Relaxed structures from a DFT study of the CsCl-type RuAl(110) / CsCl-type IrAl(110) junction

They can include metastable forms and reference structures, such as a clean host or a free molecule. Learned potentials proposed many of the starting structures, and made any amorphous part.

The stack (20 Al, 10 Ir and 10 Ru atoms), relaxed in r2SCAN under constraints:
40
Lattice="5.1759 0 0 1.7253 4.8799 0 0 0 33" pbc="T T F"
Ru 1.725 1.22 6.5
Al 4.313 1.22 6.5
Al 2.588 3.66 6.5
Ru 5.176 3.66 6.5
Ru 0 0 8.607
Al 2.588 0 8.607
Al 0.863 2.44 8.607
Ru 3.451 2.44 8.607
Ru 1.725 1.22 10.703
Al 4.313 1.22 10.696
Al 2.588 3.66 10.696
Ru 5.176 3.66 10.703
Ru 0 0 12.794
Al 2.588 0 12.825
Al 0.862 2.44 12.825
Ru 3.45 2.44 12.794
Ru 1.725 1.22 14.947
Al 4.313 1.22 14.867
Al 2.588 3.66 14.867
Ru 5.176 3.66 14.947
Al 2.588 0 16.972
Al 0.863 2.44 16.972
Ir 0 0 17.061
Ir 3.45 2.44 17.061
Al 4.314 1.22 19.122
Al 2.588 3.66 19.122
Ir 1.726 1.22 19.156
Ir 5.176 3.66 19.156
Ir 0.001 0.001 21.252
Al 2.589 0.001 21.259
Al 0.864 2.441 21.259
Ir 3.452 2.441 21.252
Ir 1.727 1.221 23.364
Al 4.315 1.221 23.364
Al 2.59 3.661 23.364
Ir 5.178 3.661 23.364
Ir 0.002 0.001 25.483
Al 2.59 0.001 25.483
Al 0.864 2.441 25.483
Ir 3.452 2.441 25.483

One of the parted halves (10 Al and 10 Ru atoms), relaxed in r2SCAN with the first 8 atoms held:
20
Lattice="5.1759 0 0 1.7253 4.8799 0 0 0 33" pbc="T T F"
Ru 1.725 1.22 6.5
Al 4.313 1.22 6.5
Al 2.588 3.66 6.5
Ru 5.176 3.66 6.5
Ru 0 0 8.607
Al 2.588 0 8.607
Al 0.863 2.44 8.607
Ru 3.451 2.44 8.607
Ru 1.725 1.22 10.705
Al 4.313 1.22 10.695
Al 2.588 3.66 10.695
Ru 5.176 3.66 10.704
Ru 0 0 12.784
Ru 3.449 2.439 12.784
Al 6.038 2.44 12.81
Al 4.313 4.879 12.81
Ru 1.725 1.221 14.897
Al 4.313 1.219 14.866
Al 2.588 3.66 14.866
Ru 5.176 3.659 14.898

One of the parted halves (10 Al and 10 Ru atoms, net moment 2.1 μB), relaxed in r2SCAN with the first 8 atoms held:
20
Lattice="5.1759 0 0 1.7253 4.8799 0 0 0 33" pbc="T T F"
Ru 1.725 1.22 6.5
Al 4.313 1.22 6.5
Al 2.588 3.66 6.5
Ru 5.176 3.66 6.5
Ru 0 0 8.607
Al 2.588 0 8.607
Al 0.863 2.44 8.607
Ru 3.451 2.44 8.607
Ru 1.727 1.221 10.704
Al 4.315 1.221 10.699
Al 2.589 3.661 10.699
Ru 5.177 3.661 10.704
Ru 0.003 0.002 12.791
Al 2.591 0.001 12.805
Al 0.866 2.442 12.805
Ru 3.453 2.441 12.791
Ru 1.728 1.222 14.901
Al 4.316 1.221 14.871
Al 2.591 3.662 14.871
Ru 5.179 3.661 14.901

One of the parted halves (10 Al and 10 Ir atoms), relaxed in r2SCAN with the first 8 atoms held:
20
Lattice="5.1759 0 0 1.7253 4.8799 0 0 0 33" pbc="T T F"
Ir 1.727 1.221 23.364
Al 4.315 1.221 23.364
Al 2.59 3.661 23.364
Ir 5.178 3.661 23.364
Ir 0.002 0.001 25.483
Al 2.59 0.001 25.483
Al 0.864 2.441 25.483
Ir 3.452 2.441 25.483
Al 2.59 0.001 16.888
Al 0.868 2.443 16.888
Ir 0.003 0.004 17.107
Ir 3.456 2.44 17.107
Al 4.316 1.222 19.096
Al 2.591 3.662 19.095
Ir 1.728 1.222 19.185
Ir 5.179 3.662 19.185
Ir 0.002 0.001 21.257
Al 2.59 0.001 21.252
Al 0.865 2.441 21.253
Ir 3.453 2.441 21.257
